Relaxed structures: F-43m InP(110) on I4/mmm CaO2(001)

4 cells of InP(110) on 9 of CaO2(001), with [1-11] along [100]; the film is strained by +2.2% and −3.7% in the plane and +0.4% along its normal. The learned potential PET-MAD placed the film on the substrate, for up to three pairs of terminations. DFT then relaxed up to 6 Å on each side of the interface, with the rest of the substrate held and the rest of the film rigid, and the same atoms of each slab alone.

The interface (54 Ca, 44 In, 108 O and 44 P atoms), relaxed in r2SCAN+rVV10:
250
Lattice="-9.8194 0 0 -3.2731 -9.8194 0 0 0 56" pbc="T T F"
O -9.822 -6.555 7.152
O -6.549 -6.555 7.152
O -3.276 -6.555 7.152
O -9.822 -3.282 7.152
O -6.549 -3.282 7.152
O -3.276 -3.282 7.152
O -6.549 -0.009 7.152
O -3.276 -0.009 7.152
O -0.003 -0.009 7.152
Ca -11.459 -8.19 7.975
Ca -8.185 -8.19 7.975
Ca -4.912 -8.19 7.975
Ca -8.185 -4.917 7.975
Ca -4.912 -4.917 7.975
Ca -1.639 -4.917 7.975
Ca -8.185 -1.644 7.975
Ca -4.912 -1.644 7.975
Ca -1.639 -1.644 7.975
O -9.82 -6.552 8.662
O -6.546 -6.552 8.662
O -3.273 -6.552 8.662
O -9.82 -3.279 8.662
O -6.546 -3.279 8.662
O -3.273 -3.279 8.662
O -9.82 -0.006 8.662
O -6.546 -0.006 8.662
O -3.273 -0.006 8.662
O -11.47 -8.178 10.514
O -8.197 -8.178 10.514
O -4.924 -8.178 10.514
O -8.197 -4.905 10.514
O -4.924 -4.905 10.514
O -1.651 -4.905 10.514
O -8.197 -1.632 10.514
O -4.924 -1.632 10.514
O -1.651 -1.632 10.514
Ca -9.829 -6.545 11.276
Ca -6.556 -6.545 11.276
Ca -3.283 -6.545 11.276
Ca -9.829 -3.272 11.276
Ca -6.556 -3.272 11.276
Ca -3.283 -3.272 11.276
Ca -6.556 0.001 11.276
Ca -3.283 0.001 11.276
Ca -0.01 0.001 11.276
O -11.456 -8.183 12.012
O -8.183 -8.183 12.012
O -4.91 -8.183 12.012
O -8.183 -4.91 12.012
O -4.91 -4.91 12.012
O -1.637 -4.91 12.012
O -8.183 -1.637 12.012
O -4.91 -1.637 12.012
O -1.637 -1.637 12.012
O -9.819 -6.546 13.825
O -6.546 -6.546 13.825
O -3.273 -6.546 13.825
O -9.819 -3.273 13.825
O -6.546 -3.273 13.825
O -3.273 -3.273 13.825
O -6.546 0 13.825
O -3.273 0 13.825
O 0 0 13.825
Ca -11.456 -8.183 14.577
Ca -8.183 -8.183 14.577
Ca -4.91 -8.183 14.577
Ca -8.183 -4.91 14.577
Ca -4.91 -4.91 14.577
Ca -1.637 -4.91 14.577
Ca -8.183 -1.637 14.577
Ca -4.91 -1.637 14.577
Ca -1.637 -1.637 14.577
O -9.819 -6.546 15.329
O -6.546 -6.546 15.329
O -3.273 -6.546 15.329
O -9.819 -3.273 15.329
O -6.546 -3.273 15.329
O -3.273 -3.273 15.329
O -6.546 0 15.329
O -3.273 0 15.329
O 0 0 15.329
O -11.456 -8.183 17.142
O -8.183 -8.183 17.142
O -4.91 -8.183 17.142
O -8.183 -4.91 17.142
O -4.91 -4.91 17.142
O -1.637 -4.91 17.142
O -8.183 -1.637 17.142
O -4.91 -1.637 17.142
O -1.637 -1.637 17.142
Ca -9.819 -6.546 17.894
Ca -6.546 -6.546 17.894
Ca -3.273 -6.546 17.894
Ca -9.819 -3.273 17.894
Ca -6.546 -3.273 17.894
Ca -3.273 -3.273 17.894
Ca -6.546 0 17.894
Ca -3.273 0 17.894
Ca 0 0 17.894
O -11.456 -8.183 18.646
O -8.183 -8.183 18.646
O -4.91 -8.183 18.646
O -8.183 -4.91 18.646
O -4.91 -4.91 18.646
O -1.637 -4.91 18.646
O -8.183 -1.637 18.646
O -4.91 -1.637 18.646
O -1.637 -1.637 18.646
O -9.819 -6.546 20.459
O -6.546 -6.546 20.459
O -3.273 -6.546 20.459
O -9.819 -3.273 20.459
O -6.546 -3.273 20.459
O -3.273 -3.273 20.459
O -6.546 0 20.459
O -3.273 0 20.459
O 0 0 20.459
Ca -8.181 -8.182 20.953
Ca -4.921 -4.885 20.974
Ca -8.146 -1.681 21.012
Ca -4.885 -8.185 21.237
Ca -11.44 -4.925 21.195
Ca -1.636 -1.654 21.171
Ca -11.463 -8.194 21.251
Ca -8.158 -4.926 21.581
Ca -4.881 -1.672 21.59
O -9.785 -9.802 21.94
O -6.556 -9.738 21.948
O -6.507 -6.594 21.946
O -3.307 -6.497 21.946
O -9.795 -3.233 21.948
O -9.732 -0.118 21.944
O -9.793 -6.656 21.953
O -3.247 -3.363 21.954
O -6.51 -3.299 21.966
O -4.817 -8.119 23.612
O -11.416 -8.229 23.692
O -1.857 -4.806 23.73
O -1.584 -1.66 23.779
O -8.194 -5.004 23.856
O -4.829 -1.552 23.906
O -8.288 -1.709 24.236
Ca -6.54 -0.106 24.239
Ca -6.592 -6.566 24.338
Ca -9.87 -3.409 24.34
Ca -3.155 -0.045 24.327
Ca -3.277 -9.801 24.481
O -8.185 -8.285 24.522
Ca -3.187 -6.616 24.474
Ca -9.831 -6.51 24.495
Ca -3.391 -3.14 24.603
O -4.883 -4.992 24.804
O -4.91 -8.204 25.122
Ca -6.726 -3.4 25.052
O -11.426 -8.204 25.19
O -1.656 -4.923 25.215
O -1.631 -1.647 25.283
O -7.822 -1.347 25.642
O -8.244 -7.551 25.826
O -5.7 -5.284 26.024
O -8.648 -4.126 26.314
O -5.028 -2.417 26.577
P -5.518 -8.816 27.588
P -2.404 -6.359 27.562
P -5.577 -1.399 27.635
In -7.989 -8.736 27.712
P -9.153 -3.623 27.711
In -4.9 -6.368 27.809
In -8.109 -1.348 27.941
In -1.78 -4.041 28.102
P -9.012 -7.452 29.697
In -8.268 -4.993 29.744
In -4.997 -9.817 29.802
In -11.55 -7.375 29.772
P -5.751 -4.941 29.756
P -12.278 -9.815 29.86
In -5.005 -2.497 29.888
P -2.487 -2.454 29.899
In -8.258 -8.597 31.866
P -5.738 -8.611 31.918
In -4.996 -6.163 31.878
P -2.466 -6.175 31.901
P -8.997 -3.743 31.87
In -1.695 -3.749 31.947
In -8.262 -1.291 31.926
P -5.75 -1.224 31.938
In -11.527 -7.402 33.994
P -9.012 -7.389 33.994
In -8.254 -4.947 33.994
P -5.739 -4.934 33.994
In -4.981 -2.492 33.994
P -2.466 -2.479 33.994
P -9.012 -0.025 33.994
In -1.708 -0.037 33.994
In -8.254 -8.63 36.084
P -5.739 -8.617 36.084
In -4.981 -6.175 36.084
P -2.466 -6.162 36.084
P -9.012 -3.707 36.084
In -1.708 -3.72 36.084
In -8.254 -1.265 36.084
P -5.739 -1.252 36.084
In -11.527 -7.402 38.173
P -9.012 -7.389 38.173
In -8.254 -4.947 38.173
P -5.739 -4.934 38.173
In -4.981 -2.492 38.173
P -2.466 -2.479 38.173
P -9.012 -0.025 38.173
In -1.708 -0.037 38.173
In -8.254 -8.63 40.263
P -5.739 -8.617 40.263
In -4.981 -6.175 40.263
P -2.466 -6.162 40.263
P -9.012 -3.707 40.263
In -1.708 -3.72 40.263
In -8.254 -1.265 40.263
P -5.739 -1.252 40.263
In -11.527 -7.402 42.353
P -9.012 -7.389 42.352
In -8.254 -4.947 42.353
P -5.739 -4.934 42.352
In -4.981 -2.492 42.353
P -2.466 -2.479 42.352
P -9.012 -0.025 42.352
In -1.708 -0.037 42.353
In -8.248 -8.65 44.406
In -4.975 -6.195 44.406
In -1.701 -3.74 44.406
In -8.248 -1.285 44.406
P -5.725 -8.643 44.464
P -2.452 -6.188 44.464
P -8.998 -3.733 44.464
P -5.725 -1.278 44.464
P -9.004 -7.392 46.505
P -5.73 -4.937 46.505
P -2.457 -2.482 46.505
P -9.003 -0.027 46.505
In -11.514 -7.404 46.609
In -8.241 -4.949 46.609
In -4.968 -2.494 46.609
In -1.694 -0.039 46.609
In -8.034 -8.992 48.171
In -4.761 -6.537 48.171
In -1.487 -4.083 48.171
In -8.034 -1.628 48.171
P -5.647 -8.774 48.845
P -2.373 -6.319 48.845
P -8.92 -3.864 48.845
P -5.646 -1.409 48.845

The strained slab of F-43m InP(110) alone (44 In and 44 P atoms), relaxed in r2SCAN+rVV10:
88
Lattice="-9.8194 0 0 -3.2731 -9.8194 0 0 0 34.56" pbc="T T F"
P -5.624 -8.782 6.595
P -2.351 -6.326 6.596
P -8.896 -3.872 6.595
P -5.623 -1.417 6.595
In -8.014 -8.993 7.27
In -4.741 -6.538 7.27
In -1.467 -4.083 7.27
In -8.014 -1.628 7.269
In -11.508 -7.403 8.828
In -8.234 -4.948 8.827
In -4.961 -2.493 8.828
In -1.688 -0.039 8.828
P -8.991 -7.394 8.945
P -5.718 -4.939 8.945
P -2.445 -2.485 8.945
P -8.991 -0.03 8.946
In -8.234 -8.657 11.04
P -5.71 -8.65 10.984
In -4.96 -6.202 11.04
P -2.437 -6.195 10.984
P -8.982 -3.741 10.984
In -1.687 -3.747 11.04
In -8.233 -1.293 11.04
P -5.71 -1.286 10.984
In -11.513 -7.409 13.1
P -8.998 -7.396 13.1
In -8.24 -4.954 13.1
P -5.724 -4.941 13.1
In -4.967 -2.499 13.1
P -2.451 -2.486 13.1
P -8.998 -0.031 13.1
In -1.694 -0.044 13.1
In -8.24 -8.636 15.19
P -5.724 -8.623 15.19
In -4.967 -6.181 15.19
P -2.451 -6.168 15.19
P -8.998 -3.713 15.19
In -1.694 -3.726 15.19
In -8.24 -1.272 15.19
P -5.724 -1.258 15.19
In -11.513 -7.409 17.28
P -8.998 -7.396 17.279
In -8.24 -4.954 17.28
P -5.724 -4.941 17.279
In -4.967 -2.499 17.28
P -2.451 -2.486 17.279
P -8.998 -0.031 17.279
In -1.694 -0.044 17.28
In -8.24 -8.636 19.369
P -5.724 -8.623 19.369
In -4.967 -6.181 19.369
P -2.451 -6.168 19.369
P -8.998 -3.713 19.369
In -1.694 -3.726 19.369
In -8.24 -1.272 19.369
P -5.724 -1.258 19.369
In -11.513 -7.409 21.459
P -8.998 -7.396 21.459
In -8.24 -4.954 21.459
P -5.724 -4.941 21.459
In -4.967 -2.499 21.459
P -2.451 -2.486 21.459
P -8.998 -0.031 21.459
In -1.694 -0.044 21.459
In -8.233 -8.656 23.512
In -4.96 -6.202 23.512
In -1.687 -3.747 23.512
In -8.233 -1.292 23.512
P -5.71 -8.649 23.57
P -2.437 -6.194 23.57
P -8.983 -3.74 23.57
P -5.71 -1.285 23.57
P -8.989 -7.398 25.611
P -5.716 -4.943 25.611
P -2.443 -2.489 25.611
P -8.989 -0.034 25.611
In -11.499 -7.41 25.715
In -8.226 -4.955 25.715
In -4.953 -2.501 25.715
In -1.68 -0.046 25.715
In -8.019 -8.999 27.277
In -4.746 -6.544 27.277
In -1.473 -4.089 27.277
In -8.019 -1.634 27.277
P -5.632 -8.78 27.951
P -2.359 -6.326 27.951
P -8.905 -3.871 27.951
P -5.632 -1.416 27.951
